Relaxed structures: Cmc21 Gd3GaO6(110) on P3221 SiO2(10-10)

2 cells of Gd3GaO6(110) on 3 of SiO2(10-10), with [001] along [0001]; the film is strained by +2.4% and −1.2% in the plane and −0.5% along its normal. The learned potential PET-MAD placed the film on the substrate, for up to three pairs of terminations. DFT then relaxed up to 6 Å on each side of the interface, with the rest of the substrate held and the rest of the film rigid, and the same atoms of each slab alone.

The interface (12 Ga, 36 Gd, 162 O and 45 Si atoms), relaxed in r2SCAN+rVV10:
255
Lattice="0 5.3827 0 -14.622 0 0 0 0 56" pbc="T T F"
O -10.149 4.505 7.156
O -5.275 4.505 7.156
O -0.401 4.505 7.156
Si -9.779 3.753 8.408
Si -4.905 3.753 8.408
Si -0.031 3.753 8.408
O -10.487 2.419 8.95
O -5.613 2.419 8.95
O -0.739 2.419 8.95
O -13.547 4.196 9.504
O -8.673 4.196 9.504
O -3.799 4.196 9.504
O -12.494 1.178 10.094
O -7.62 1.178 10.094
O -2.746 1.178 10.094
Si -11.027 1.794 10.339
Si -6.153 1.794 10.339
Si -1.279 1.794 10.339
Si -13.462 5.38 10.615
Si -8.588 5.38 10.615
Si -3.714 5.38 10.615
O -10.067 0.599 10.846
O -5.193 0.599 10.846
O -0.319 0.599 10.846
O -11.06 2.972 11.442
O -6.186 2.972 11.442
O -1.312 2.972 11.442
O -12.926 4.76 11.999
O -8.052 4.76 11.999
O -3.178 4.76 11.999
Si -12.003 3.579 12.602
Si -7.129 3.579 12.602
Si -2.255 3.579 12.602
O -12.946 2.396 13.166
O -8.072 2.396 13.166
O -3.198 2.396 13.166
O -11.078 4.193 13.767
O -6.204 4.193 13.767
O -1.33 4.193 13.767
O -10.093 1.19 14.335
O -5.219 1.19 14.335
O -0.345 1.19 14.335
Si -13.49 1.794 14.561
Si -8.616 1.794 14.561
Si -3.742 1.794 14.561
Si -11.053 0 14.861
Si -6.179 0 14.861
Si -1.305 0 14.861
O -12.53 0.604 15.087
O -7.656 0.604 15.087
O -2.782 0.604 15.087
O -13.515 2.984 15.655
O -8.641 2.984 15.655
O -3.767 2.984 15.655
O -10.51 4.779 16.253
O -5.636 4.779 16.253
O -0.762 4.779 16.253
Si -14.449 3.588 16.821
Si -9.575 3.588 16.821
Si -4.701 3.588 16.821
O -10.51 2.398 17.39
O -5.636 2.398 17.39
O -0.762 2.398 17.39
O -13.515 4.193 17.988
O -8.641 4.193 17.988
O -3.767 4.193 17.988
O -12.53 1.19 18.556
O -7.656 1.19 18.556
O -2.782 1.19 18.556
Si -11.053 1.794 18.782
Si -6.179 1.794 18.782
Si -1.305 1.794 18.782
Si -13.49 0 19.082
Si -8.616 0 19.082
Si -3.742 0 19.082
O -10.093 0.604 19.308
O -5.219 0.604 19.308
O -0.345 0.604 19.308
O -11.078 2.984 19.876
O -6.204 2.984 19.876
O -1.33 2.984 19.876
O -12.947 4.779 20.474
O -8.073 4.779 20.474
O -3.199 4.779 20.474
Si -12.012 3.588 21.042
Si -7.138 3.588 21.042
Si -2.264 3.588 21.042
O -12.947 2.398 21.611
O -8.073 2.398 21.611
O -3.199 2.398 21.611
O -11.078 4.193 22.209
O -6.204 4.193 22.209
O -1.33 4.193 22.209
O -10.093 1.19 22.777
O -5.219 1.19 22.777
O -0.345 1.19 22.777
Si -13.49 1.794 23.003
Si -8.616 1.794 23.003
Si -3.742 1.794 23.003
Si -6.186 0.023 23.268
Si -11.041 5.368 23.303
Si -1.28 5.372 23.323
O -12.513 0.601 23.538
O -7.682 0.57 23.475
O -2.754 0.627 23.552
O -13.471 2.963 24.111
O -3.939 2.958 24.114
O -8.596 2.894 24.19
O -10.434 4.691 24.633
O -0.664 4.748 24.672
O -5.596 4.944 24.672
Si -14.421 3.53 25.299
Si -9.365 3.72 25.336
Si -4.773 3.709 25.276
O -0.756 2.351 25.829
O -5.968 2.942 26.099
O -8.313 4.623 26.176
O -10.093 2.702 26.401
O -3.717 4.228 26.369
O -13.439 4.004 26.504
O -4.092 1.467 26.601
O -11.443 0.324 26.794
O -1.743 0.226 27.058
Si -3.345 0.179 27.197
Si -0.769 1.524 27.254
Si -5.446 2.01 27.319
Si -10.558 1.516 27.418
Si -12.855 5.176 27.443
O -6.557 0.828 27.513
O -13.868 1.017 27.475
Si -7.881 5.322 27.562
O -9.19 0.813 28.033
O -1.301 2.388 28.438
O -3.874 0.088 28.719
O -11.3 2.114 28.693
O -5.074 2.824 28.69
O -7.83 4.206 28.763
O -12.424 4.677 28.96
Gd -10.098 3.858 29.404
Gd -2.555 3.775 29.477
O -0.701 4.87 29.725
Ga -6.43 3.533 29.859
Ga -13.834 3.977 30.145
O -6.762 1.881 30.422
O -13.877 2.252 30.581
Gd -4.591 1.024 30.8
Gd -11.96 1.195 30.849
O -9.891 2.429 31.001
O -2.724 2.299 31.08
O -10.208 5.076 31.149
O -6.238 4.671 31.275
O -3.01 5.002 31.364
Gd -0.964 0.906 31.463
Gd -8.281 0.889 31.559
O -13.331 4.956 31.669
O -4.918 2.127 32.793
O -12.07 2.237 32.826
Gd -2.741 3.528 32.994
Gd -10.074 3.556 32.976
O -8.146 2.304 33.26
O -0.792 2.328 33.293
O -8.321 4.976 33.403
O -1.043 5.002 33.395
Gd -6.44 3.717 33.553
Gd -13.772 3.775 33.591
O -11.675 4.819 34.212
O -4.441 4.788 34.187
Ga -11.893 1.24 34.38
Ga -4.581 1.224 34.373
O -10.377 2.157 34.964
O -3.066 2.157 34.964
Gd -8.371 1.05 35.098
Gd -1.06 1.05 35.098
O -13.212 2.005 35.441
O -5.901 2.005 35.441
O -14.038 4.704 35.953
O -6.727 4.704 35.953
Gd -11.541 3.708 36.3
Gd -4.23 3.708 36.3
O -9.562 4.839 36.438
O -2.251 4.839 36.438
Ga -8.042 3.917 37.04
Ga -0.731 3.917 37.04
O -8.185 2.083 37.188
O -0.874 2.083 37.188
Gd -13.45 1.028 37.754
Gd -6.139 1.028 37.754
O -11.531 2.266 37.966
O -4.22 2.266 37.966
O -11.842 4.966 38.154
O -4.531 4.966 38.154
Gd -9.87 0.806 38.446
Gd -2.559 0.806 38.446
O -7.795 4.886 38.619
O -0.484 4.886 38.619
O -13.778 2.179 39.705
O -6.467 2.179 39.705
Gd -11.683 3.484 39.883
Gd -4.372 3.484 39.883
O -9.702 2.276 40.176
O -2.391 2.276 40.176
O -10.025 4.961 40.367
O -2.714 4.961 40.367
Gd -8.095 3.761 40.575
Gd -0.784 3.761 40.575
O -13.313 4.789 41.136
O -6.002 4.789 41.136
Ga -13.518 1.224 41.284
Ga -6.207 1.224 41.284
O -12 2.157 41.892
O -4.689 2.157 41.892
Gd -9.995 1.05 42.026
Gd -2.684 1.05 42.026
O -7.524 2.005 42.369
O -0.213 2.005 42.369
O -8.35 4.704 42.88
O -1.039 4.704 42.88
Gd -13.164 3.708 43.228
Gd -5.853 3.708 43.228
O -11.185 4.839 43.366
O -3.874 4.839 43.366
Ga -9.665 3.917 43.968
Ga -2.354 3.917 43.968
O -9.83 2.095 44.093
O -2.519 2.095 44.093
Gd -7.747 1.054 44.689
Gd -0.436 1.054 44.689
O -13.156 2.259 44.836
O -5.845 2.259 44.836
O -13.438 4.967 45.086
O -6.128 4.967 45.086
Gd -11.503 0.801 45.31
Gd -4.192 0.801 45.31
O -9.427 4.932 45.488
O -2.116 4.932 45.488
O -8.001 2.259 46.572
O -0.69 2.259 46.572
Gd -13.349 3.531 46.83
Gd -6.037 3.531 46.83
O -11.332 2.358 46.897
O -4.021 2.358 46.897
Gd -9.536 3.71 47.343
Gd -2.225 3.71 47.343
O -11.548 4.972 47.444
O -4.237 4.972 47.444
O -7.711 4.869 47.916
O -0.4 4.869 47.916
Ga -7.827 1.278 48.243
Ga -0.516 1.278 48.243
Gd -11.51 1.266 48.693
Gd -4.199 1.266 48.693
O -13.517 2.044 48.696
O -6.206 2.044 48.696
O -9.426 1.93 48.947
O -2.115 1.93 48.947

The strained slab of Cmc21 Gd3GaO6(110) alone (12 Ga, 36 Gd and 72 O atoms), relaxed in r2SCAN+rVV10:
120
Lattice="0 5.3827 0 -14.622 0 0 0 0 33.6" pbc="T T F"
O -12.109 4.645 6.922
O -4.798 4.645 6.922
Gd -10.001 3.952 7.144
Gd -2.69 3.952 7.144
O -7.991 4.787 7.155
O -0.68 4.786 7.155
Ga -13.704 3.999 7.642
Ga -6.393 4 7.642
O -13.843 2.213 7.979
O -6.532 2.213 7.979
Gd -11.992 1.046 8.549
Gd -4.681 1.046 8.549
O -9.989 2.303 8.47
O -2.679 2.303 8.47
O -10.18 5.054 8.955
O -2.869 5.054 8.956
Gd -8.181 0.857 9.078
Gd -0.87 0.857 9.078
O -13.517 4.943 9.327
O -6.206 4.943 9.327
O -12.117 2.214 10.466
O -4.806 2.214 10.466
Gd -10.046 3.513 10.597
Gd -2.735 3.513 10.597
O -8.111 2.305 10.85
O -0.8 2.305 10.85
O -8.379 4.986 11.073
O -1.068 4.986 11.073
Gd -13.781 3.771 11.254
Gd -6.47 3.771 11.254
O -11.685 4.81 11.835
O -4.374 4.81 11.835
Ga -11.871 1.236 12.021
Ga -4.56 1.236 12.021
O -10.359 2.171 12.597
O -3.048 2.171 12.597
Gd -8.354 1.063 12.73
Gd -1.043 1.063 12.73
O -13.194 2.018 13.074
O -5.883 2.018 13.074
O -14.021 4.718 13.585
O -6.71 4.718 13.585
Gd -11.524 3.722 13.932
Gd -4.213 3.722 13.932
O -9.545 4.852 14.071
O -2.234 4.852 14.071
Ga -8.025 3.93 14.673
Ga -0.714 3.93 14.673
O -8.167 2.096 14.82
O -0.856 2.096 14.82
Gd -13.433 1.041 15.387
Gd -6.122 1.041 15.387
O -11.514 2.28 15.598
O -4.203 2.28 15.598
O -11.825 4.98 15.787
O -4.514 4.98 15.787
Gd -9.852 0.82 16.078
Gd -2.541 0.82 16.078
O -7.778 4.9 16.252
O -0.467 4.9 16.252
O -13.761 2.192 17.338
O -6.45 2.192 17.338
Gd -11.666 3.497 17.516
Gd -4.355 3.497 17.516
O -9.685 2.289 17.809
O -2.374 2.289 17.809
O -10.008 4.975 17.999
O -2.697 4.975 17.999
Gd -8.078 3.775 18.208
Gd -0.767 3.775 18.208
O -13.296 4.803 18.769
O -5.985 4.803 18.769
Ga -13.501 1.238 18.917
Ga -6.19 1.238 18.917
O -11.983 2.171 19.524
O -4.672 2.171 19.524
Gd -9.977 1.063 19.658
Gd -2.666 1.063 19.658
O -7.507 2.018 20.002
O -0.196 2.018 20.002
O -8.333 4.718 20.513
O -1.022 4.718 20.513
Gd -13.147 3.722 20.86
Gd -5.836 3.722 20.86
O -11.168 4.852 20.998
O -3.857 4.852 20.998
Ga -9.648 3.93 21.6
Ga -2.337 3.93 21.6
O -9.813 2.109 21.725
O -2.502 2.109 21.725
Gd -7.73 1.067 22.322
Gd -0.419 1.067 22.322
O -13.138 2.273 22.469
O -5.827 2.273 22.469
O -13.421 4.981 22.718
O -6.11 4.981 22.718
Gd -11.486 0.815 22.943
Gd -4.175 0.815 22.943
O -9.41 4.945 23.121
O -2.099 4.945 23.121
O -7.984 2.273 24.205
O -0.673 2.273 24.205
O -11.314 2.371 24.53
O -4.003 2.371 24.53
Gd -13.331 3.545 24.462
Gd -6.02 3.545 24.462
Gd -9.518 3.724 24.976
Gd -2.208 3.724 24.976
O -11.531 4.985 25.077
O -4.22 4.985 25.077
O -7.694 4.883 25.549
O -0.383 4.883 25.549
Ga -7.81 1.292 25.875
Ga -0.499 1.292 25.875
Gd -11.493 1.28 26.326
Gd -4.182 1.28 26.326
O -13.5 2.058 26.329
O -6.189 2.058 26.329
O -9.409 1.944 26.579
O -2.098 1.944 26.579

The interface (12 Ga, 36 Gd, 162 O and 45 Si atoms), relaxed in r2SCAN+rVV10:
255
Lattice="0 5.3827 0 -14.622 0 0 0 0 56" pbc="T T F"
O -13.638 3.945 7.57
O -8.764 3.945 7.57
O -3.89 3.945 7.57
O -11.87 0.761 7.809
O -6.996 0.761 7.809
O -2.122 0.761 7.809
Si -13.154 5.165 8.36
Si -8.28 5.165 8.36
Si -3.406 5.165 8.36
Si -10.784 1.584 8.578
Si -5.91 1.584 8.578
Si -1.036 1.584 8.578
O -14.216 1.032 8.666
O -9.342 1.032 8.666
O -4.468 1.032 8.666
O -11.064 2.802 9.522
O -6.19 2.802 9.522
O -1.316 2.802 9.522
O -12.652 4.863 9.924
O -7.778 4.863 9.924
O -2.904 4.863 9.924
Si -11.986 3.586 10.619
Si -7.112 3.586 10.619
Si -2.238 3.586 10.619
O -12.996 2.469 11.194
O -8.122 2.469 11.194
O -3.248 2.469 11.194
O -11.05 4.16 11.806
O -6.176 4.16 11.806
O -1.302 4.16 11.806
O -10.09 1.18 12.329
O -5.216 1.18 12.329
O -0.342 1.18 12.329
Si -13.493 1.802 12.574
Si -8.619 1.802 12.574
Si -3.745 1.802 12.574
Si -11.053 0 12.874
Si -6.179 0 12.874
Si -1.305 0 12.874
O -12.53 0.604 13.1
O -7.656 0.604 13.1
O -2.782 0.604 13.1
O -13.515 2.984 13.669
O -8.641 2.984 13.669
O -3.767 2.984 13.669
O -10.51 4.779 14.267
O -5.636 4.779 14.267
O -0.762 4.779 14.267
Si -14.449 3.588 14.835
Si -9.575 3.588 14.835
Si -4.701 3.588 14.835
O -10.51 2.398 15.403
O -5.636 2.398 15.403
O -0.762 2.398 15.403
O -13.515 4.193 16.001
O -8.641 4.193 16.001
O -3.767 4.193 16.001
O -12.53 1.19 16.57
O -7.656 1.19 16.57
O -2.782 1.19 16.57
Si -11.053 1.794 16.795
Si -6.179 1.794 16.795
Si -1.305 1.794 16.795
Si -13.49 0 17.096
Si -8.616 0 17.096
Si -3.742 0 17.096
O -10.093 0.604 17.321
O -5.219 0.604 17.321
O -0.345 0.604 17.321
O -11.078 2.984 17.89
O -6.204 2.984 17.89
O -1.33 2.984 17.89
O -12.947 4.779 18.488
O -8.073 4.779 18.488
O -3.199 4.779 18.488
Si -12.012 3.588 19.056
Si -7.138 3.588 19.056
Si -2.264 3.588 19.056
O -12.947 2.398 19.624
O -8.073 2.398 19.624
O -3.199 2.398 19.624
O -11.078 4.193 20.222
O -6.204 4.193 20.222
O -1.33 4.193 20.222
O -10.093 1.19 20.79
O -5.219 1.19 20.79
O -0.345 1.19 20.79
Si -13.49 1.794 21.016
Si -8.616 1.794 21.016
Si -3.742 1.794 21.016
Si -11.053 0 21.316
Si -6.179 0 21.316
Si -1.305 0 21.316
O -12.53 0.604 21.542
O -7.656 0.604 21.542
O -2.782 0.604 21.542
O -13.515 2.984 22.111
O -8.641 2.984 22.111
O -3.767 2.984 22.111
O -5.69 4.749 22.709
O -10.53 4.756 22.714
O -0.779 4.758 22.704
Si -14.438 3.596 23.297
Si -9.581 3.569 23.259
Si -4.713 3.603 23.277
O -10.414 2.244 23.656
O -0.739 2.439 23.97
O -5.63 2.496 24.058
O -3.733 4.372 24.298
O -8.618 4.17 24.419
O -13.534 4.23 24.455
O -12.468 1.166 24.842
Si -10.988 1.742 25.074
O -2.631 1.19 25.256
O -7.565 1.046 25.359
Si -1.165 1.871 25.421
Si -13.374 0.031 25.549
Si -3.702 0.03 25.511
Si -6.172 1.856 25.45
Si -8.658 5.231 25.637
O -10.085 0.568 25.744
O -0.185 0.697 25.921
O -5.085 0.758 25.942
O -10.91 3.072 25.961
O -1.283 3.102 26.494
O -6.208 2.993 26.622
O -3.511 4.524 26.844
O -12.686 4.756 26.841
O -8.351 4.403 27.013
Si -11.833 3.392 27.273
O -12.699 2.132 27.645
Si -2.365 3.605 27.592
Si -7.115 3.677 27.794
O -3.097 2.383 28.33
O -10.869 3.948 28.427
O -6.496 5.01 28.583
O -2.056 4.737 28.75
Gd -4.338 0.556 28.886
Gd -11.898 0.533 28.989
O -7.31 2.572 29
O -9.69 1.266 29.106
Ga -8.056 0.673 29.364
O -13.804 4.872 29.379
Ga -0.696 0.31 29.779
O -0.717 2.076 30.055
Gd -10.086 3.192 30.396
O -4.647 1.919 30.562
Gd -2.595 3.149 30.591
O -11.949 1.975 30.715
O -4.368 4.666 30.691
O -8.065 4.987 30.887
O -11.562 4.63 31.009
Gd -13.609 3.413 31.077
Gd -6.233 3.486 31.074
O -1.186 4.749 31.345
O -9.574 2.108 32.369
Gd -4.486 0.748 32.534
O -2.47 2 32.471
Gd -11.841 0.732 32.577
O -6.442 1.994 32.767
O -13.803 1.946 32.898
O -13.506 4.653 33.046
O -6.165 4.665 33.005
Gd -8.089 0.511 33.158
Gd -0.774 0.483 33.261
O -10.096 4.835 33.782
O -2.906 4.812 33.81
Ga -9.969 3.012 33.951
Ga -2.668 3.019 34.006
O -11.491 2.086 34.561
O -4.18 2.086 34.561
Gd -13.496 3.194 34.695
Gd -6.185 3.194 34.695
O -8.656 2.239 35.039
O -1.345 2.239 35.039
O -7.829 4.922 35.55
O -0.518 4.922 35.55
Gd -10.326 0.535 35.897
Gd -3.015 0.535 35.897
O -12.305 4.788 36.035
O -4.994 4.788 36.035
Ga -13.825 0.326 36.637
Ga -6.514 0.326 36.637
O -13.683 2.161 36.785
O -6.372 2.161 36.785
Gd -8.417 3.216 37.352
Gd -1.106 3.216 37.352
O -10.336 1.977 37.563
O -3.025 1.977 37.563
O -10.025 4.66 37.751
O -2.714 4.66 37.751
Gd -11.998 3.437 38.043
Gd -4.687 3.437 38.043
O -14.072 4.74 38.216
O -6.761 4.74 38.216
O -8.089 2.064 39.302
O -0.778 2.064 39.302
Gd -10.184 0.76 39.481
Gd -2.873 0.76 39.481
O -12.165 1.968 39.773
O -4.854 1.968 39.773
O -11.842 4.665 39.964
O -4.531 4.665 39.964
Gd -13.772 0.482 40.172
Gd -6.461 0.482 40.172
O -8.555 4.837 40.734
O -1.244 4.837 40.734
Ga -8.349 3.019 40.881
Ga -1.038 3.019 40.881
O -9.868 2.086 41.489
O -2.557 2.086 41.489
Gd -11.873 3.194 41.623
Gd -4.562 3.194 41.623
O -14.343 2.239 41.966
O -7.032 2.239 41.966
O -13.517 4.922 42.477
O -6.206 4.922 42.477
Gd -8.703 0.535 42.825
Gd -1.392 0.535 42.825
O -10.682 4.788 42.963
O -3.371 4.788 42.963
Ga -12.202 0.326 43.565
Ga -4.891 0.326 43.565
O -12.038 2.148 43.69
O -4.727 2.148 43.69
Gd -14.12 3.19 44.287
Gd -6.809 3.19 44.287
O -8.712 1.984 44.434
O -1.401 1.984 44.434
O -8.429 4.659 44.683
O -1.118 4.659 44.683
Gd -10.364 3.442 44.907
Gd -3.054 3.442 44.907
O -12.441 4.694 45.086
O -5.13 4.694 45.086
O -13.866 1.984 46.17
O -6.555 1.984 46.17
Gd -8.519 0.712 46.427
Gd -1.208 0.712 46.427
O -10.536 1.886 46.495
O -3.225 1.886 46.495
Gd -12.332 0.533 46.94
Gd -5.021 0.533 46.94
O -10.319 4.654 47.042
O -3.008 4.654 47.042
O -14.157 4.757 47.514
O -6.846 4.757 47.514
Ga -14.04 2.965 47.84
Ga -6.73 2.965 47.84
O -8.35 2.199 48.293
O -1.039 2.199 48.293
Gd -10.357 2.977 48.29
Gd -3.046 2.977 48.29
O -12.441 2.313 48.544
O -5.131 2.313 48.544
